Relaxed structures: Fm-3m InTe(100) on P-4m2 AlInP2(100) [zincblende (110)]

6 cells of InTe(100) on 5 of AlInP2(100), with [01-3] along [02-1]; the film is strained by +2.0% and −3.3% in the plane and +0.8% along its normal. The learned potential PET-MAD placed the film on the substrate, for up to three pairs of terminations. DFT then relaxed up to 6 Å on each side of the interface, with the rest of the substrate held and the rest of the film rigid, and the same atoms of each slab alone.

The interface (25 Al, 49 In, 50 P and 24 Te atoms), relaxed in r2SCAN+rVV10:
148
Lattice="-7.9992 5.688 0 -3.9996 -11.3759 0 0 0 44.8" pbc="T T F"
P -6.004 -7.439 7.213
P -10.004 -1.751 7.213
P -6.004 -1.75 7.213
P -2.005 -1.751 7.213
P -6.004 3.937 7.213
In -8.005 -6.11 7.795
In -4.005 -6.11 7.795
In -8.005 -0.422 7.795
In -4.005 -0.422 7.795
In -8.005 5.266 7.795
Al -5.999 -8.556 9.302
Al -9.998 -2.868 9.302
Al -5.999 -2.868 9.302
Al -1.999 -2.868 9.302
Al -5.999 2.82 9.302
P -4 -9.848 9.351
P -8 -4.16 9.351
P -4 -4.16 9.351
P -8 1.528 9.351
P -4 1.528 9.351
P -5.998 -7.271 11.344
P -9.998 -1.583 11.344
P -5.998 -1.583 11.344
P -1.998 -1.583 11.344
P -5.998 4.105 11.344
In -7.997 -5.705 11.392
In -3.997 -5.706 11.392
In -7.997 -0.017 11.392
In -3.997 -0.018 11.392
In -7.997 5.67 11.392
P -4 -9.826 13.359
Al -5.999 -8.532 13.359
P -7.999 -4.138 13.359
P -4 -4.138 13.359
Al -9.999 -2.844 13.359
Al -5.999 -2.844 13.359
Al -2 -2.844 13.359
P -7.999 1.55 13.359
P -4 1.55 13.359
Al -5.999 2.844 13.359
P -5.999 -7.238 15.359
In -7.999 -5.688 15.359
In -4 -5.688 15.359
P -9.999 -1.55 15.359
P -5.999 -1.55 15.359
P -2 -1.55 15.359
In -7.999 0 15.359
In -4 0 15.359
In 0 0 15.359
P -5.999 4.138 15.359
P -4 -9.826 17.359
Al -5.999 -8.532 17.359
P -7.999 -4.138 17.359
P -4 -4.138 17.359
Al -9.999 -2.844 17.359
Al -5.999 -2.844 17.359
Al -2 -2.844 17.359
P -7.999 1.55 17.359
P -4 1.55 17.359
Al -5.999 2.844 17.359
P -5.999 -7.238 19.359
In -7.999 -5.688 19.359
In -4 -5.688 19.359
P -9.999 -1.55 19.359
P -5.999 -1.55 19.359
P -2 -1.55 19.359
In -7.999 0 19.359
In -4 0 19.359
In 0 0 19.359
P -5.999 4.138 19.359
Al -6.013 -8.553 21.327
Al -10.005 -2.862 21.333
Al -5.992 -2.848 21.347
Al -5.998 2.826 21.334
P -4.014 -9.84 21.368
P -7.992 -4.13 21.357
P -3.992 -4.146 21.377
Al -1.999 -2.844 21.368
P -8.004 1.534 21.388
P -4.004 1.513 21.413
P -5.969 4.222 23.236
P -6.039 -7.192 23.258
P -10.007 -1.587 23.32
P -5.995 -1.552 23.346
In -3.998 -5.737 23.363
In -7.989 -5.583 23.444
P -1.997 -1.566 23.401
In -8.01 -0.043 23.394
In -0.01 0 23.393
In -3.996 -0.028 23.459
Al -5.883 -8.519 25.162
Al -6.081 2.917 25.152
Al -9.997 -2.953 25.258
Al -1.988 -2.986 25.306
Al -6.061 -2.892 25.291
P -4.026 -9.915 25.434
P -4.054 -4.186 25.359
P -7.945 1.5 25.39
P -4.004 1.728 25.38
P -8.01 -4.207 25.55
Te -9.665 -1.328 27.365
Te -6.465 4.183 27.461
Te -5.508 -7.464 27.572
In -5.184 -1.59 27.641
In -3.74 -5.107 27.758
Te -4.022 1.083 27.805
Te -2.22 -2.345 27.915
In -4.813 -10.716 27.969
In -7.388 1.284 28.016
Te -7.371 -4.032 28.545
In -7.97 -6.756 28.558
In -10.32 -3.717 29.016
In -8.517 -0.127 30.414
Te -5.59 -1.289 30.643
Te -3.711 -4.954 30.736
In -4.686 -7.856 31.13
In -10.752 -5.95 31.208
In -2.609 -2.18 31.183
In -6.692 -4.027 31.321
Te -1.732 0.646 31.259
In -4.742 1.57 31.263
Te -7.702 -6.959 31.386
Te -7.737 2.554 31.491
Te -9.495 -2.666 31.604
Te -4.744 -7.85 34.389
Te -10.743 -5.954 34.389
Te -6.744 -4.058 34.389
Te -2.744 -2.162 34.389
Te -8.743 -0.266 34.389
Te -4.744 1.63 34.389
In -7.741 -6.902 34.579
In -3.741 -5.006 34.579
In -9.741 -3.11 34.579
In -5.741 -1.214 34.579
In -1.741 0.682 34.579
In -7.741 2.578 34.579
In -4.739 -7.85 37.405
In -10.739 -5.954 37.405
In -6.739 -4.058 37.405
In -2.74 -2.162 37.405
In -8.739 -0.266 37.405
In -4.739 1.63 37.405
Te -7.74 -6.901 37.706
Te -3.74 -5.005 37.706
Te -9.74 -3.109 37.706
Te -5.74 -1.213 37.706
Te -1.741 0.683 37.706
Te -7.74 2.579 37.706

The strained slab of Fm-3m InTe(100) alone (24 In and 24 Te atoms), relaxed in r2SCAN+rVV10:
48
Lattice="-7.9992 5.688 0 -3.9996 -11.3759 0 0 0 23.04" pbc="T T F"
Te -4.714 -7.818 6.627
Te -10.713 -5.922 6.627
Te -6.714 -4.026 6.627
Te -2.714 -2.13 6.627
Te -8.714 -0.234 6.627
Te -4.714 1.662 6.627
In -7.714 -6.869 6.938
In -3.715 -4.973 6.938
In -9.714 -3.077 6.938
In -5.715 -1.181 6.938
In -1.715 0.715 6.938
In -7.714 2.611 6.938
In -4.715 -7.817 9.703
In -10.714 -5.921 9.703
In -6.714 -4.025 9.703
In -2.715 -2.129 9.703
In -8.714 -0.233 9.703
In -4.715 1.663 9.703
Te -7.714 -6.869 9.923
Te -3.715 -4.973 9.923
Te -9.714 -3.077 9.923
Te -5.715 -1.181 9.923
Te -1.715 0.715 9.923
Te -7.714 2.611 9.923
Te -4.718 -7.811 13.063
Te -10.717 -5.915 13.063
Te -6.718 -4.019 13.063
Te -2.718 -2.123 13.063
Te -8.717 -0.227 13.063
Te -4.718 1.669 13.063
In -7.715 -6.863 13.253
In -3.715 -4.967 13.253
In -9.714 -3.071 13.253
In -5.715 -1.175 13.253
In -1.715 0.721 13.253
In -7.715 2.617 13.253
In -4.713 -7.811 16.079
In -10.713 -5.915 16.079
In -6.713 -4.019 16.079
In -2.714 -2.123 16.079
In -8.713 -0.227 16.079
In -4.713 1.669 16.079
Te -7.714 -6.863 16.38
Te -3.714 -4.967 16.38
Te -9.714 -3.071 16.38
Te -5.714 -1.175 16.38
Te -1.715 0.721 16.38
Te -7.714 2.617 16.38

The interface (25 Al, 49 In, 50 P and 24 Te atoms), relaxed in r2SCAN+rVV10:
148
Lattice="-7.9992 5.688 0 -3.9996 -11.3759 0 0 0 44.8" pbc="T T F"
P -4.002 -9.929 7.031
P -8.002 -4.241 7.031
P -4.002 -4.241 7.031
P -8.002 1.447 7.031
P -4.002 1.447 7.031
Al -6.002 -8.902 7.706
Al -10.001 -3.214 7.706
Al -6.002 -3.214 7.706
Al -2.002 -3.214 7.706
Al -6.002 2.474 7.706
In -3.998 -11.355 9.156
In -7.998 -5.667 9.156
In -3.998 -5.667 9.156
In -7.998 0.021 9.156
In -3.998 0.021 9.156
P -5.999 -7.213 9.324
P -9.999 -1.525 9.324
P -5.999 -1.525 9.324
P -2 -1.525 9.324
P -5.999 4.163 9.324
P -3.999 -9.85 11.243
P -7.998 -4.162 11.243
P -3.999 -4.162 11.243
P -7.998 1.526 11.243
P -3.999 1.526 11.243
Al -5.998 -8.547 11.301
Al -9.998 -2.859 11.301
Al -5.998 -2.859 11.301
Al -1.998 -2.859 11.301
Al -5.998 2.829 11.301
P -5.999 -7.238 13.272
In -7.999 -5.688 13.272
In -4 -5.688 13.272
P -9.999 -1.55 13.272
P -5.999 -1.55 13.272
P -2 -1.55 13.272
In -7.999 0 13.272
In -4 0 13.272
In 0 0 13.272
P -5.999 4.138 13.272
P -4 -9.826 15.272
Al -5.999 -8.532 15.272
P -7.999 -4.138 15.272
P -4 -4.138 15.272
Al -9.999 -2.844 15.272
Al -5.999 -2.844 15.272
Al -2 -2.844 15.272
P -7.999 1.55 15.272
P -4 1.55 15.272
Al -5.999 2.844 15.272
P -5.999 -7.238 17.272
In -7.999 -5.688 17.272
In -4 -5.688 17.272
P -9.999 -1.55 17.272
P -5.999 -1.55 17.272
P -2 -1.55 17.272
In -7.999 0 17.272
In -4 0 17.272
In 0 0 17.272
P -5.999 4.138 17.272
P -4 -9.826 19.272
Al -5.999 -8.532 19.272
P -7.999 -4.138 19.272
P -4 -4.138 19.272
Al -9.999 -2.844 19.272
Al -5.999 -2.844 19.272
Al -2 -2.844 19.272
P -7.999 1.55 19.272
P -4 1.55 19.272
Al -5.999 2.844 19.272
P -6.01 -1.491 21.213
P -6.015 4.151 21.249
P -5.979 -7.264 21.277
In -7.982 -5.719 21.265
In -3.992 -5.706 21.26
P -2.01 -1.558 21.284
P -9.978 -1.546 21.256
In -3.993 0.019 21.284
In -0.018 0.002 21.29
In -8.009 0.072 21.348
P -7.968 -4.152 23.238
Al -9.987 -2.89 23.223
Al -6.02 -2.812 23.159
Al -5.97 -8.542 23.298
P -4.027 -4.133 23.259
Al -2.05 -2.837 23.3
P -4.012 1.606 23.254
Al -5.972 2.964 23.299
P -3.999 -9.887 23.353
P -7.992 1.624 23.429
In -3.916 -5.886 25.052
P -10.026 -1.78 25.244
P -5.989 -1.611 25.163
In -8.092 -0.238 25.18
P -9.842 -7.083 25.299
In -7.728 -5.602 25.331
P -2.179 -1.554 25.297
In -0.085 -0.152 25.316
In -4.12 0.117 25.318
P -5.918 -7.383 25.35
In -4.942 2.344 26.922
In -6.552 -3.492 27.024
In -4.776 -7.787 27.947
Te -3.719 -4.891 27.911
In -2.488 -2.179 27.882
Te -1.217 0.634 28.076
Te -9.674 -3.109 28.228
In -8.428 -0.231 28.207
Te -7.515 2.675 28.373
Te -7.687 -6.948 28.517
Te -5.44 -1.232 28.537
In -10.473 -5.925 28.75
In -3.632 -5.057 31.078
In -9.463 -3.187 31.122
Te -8.546 -0.348 31.278
In -1.612 0.63 31.264
In -7.46 2.49 31.342
Te -4.529 -7.927 31.413
In -7.474 -7.073 31.409
Te -2.509 -2.27 31.358
In -5.47 -1.397 31.363
Te -6.593 -4.141 31.598
Te -4.562 1.499 31.584
Te -10.504 -5.985 31.651
Te -7.566 -6.971 34.572
Te -3.566 -5.075 34.572
Te -9.566 -3.179 34.572
Te -5.566 -1.283 34.572
Te -1.567 0.613 34.572
Te -7.566 2.509 34.572
In -4.564 -7.919 34.762
In -10.563 -6.023 34.762
In -6.563 -4.127 34.762
In -2.564 -2.231 34.762
In -8.563 -0.335 34.762
In -4.564 1.561 34.762
In -7.562 -6.971 37.588
In -3.562 -5.075 37.588
In -9.562 -3.179 37.588
In -5.562 -1.283 37.588
In -1.562 0.613 37.588
In -7.562 2.509 37.588
Te -4.563 -7.919 37.889
Te -10.562 -6.023 37.889
Te -6.563 -4.127 37.889
Te -2.563 -2.231 37.889
Te -8.562 -0.335 37.889
Te -4.563 1.561 37.889
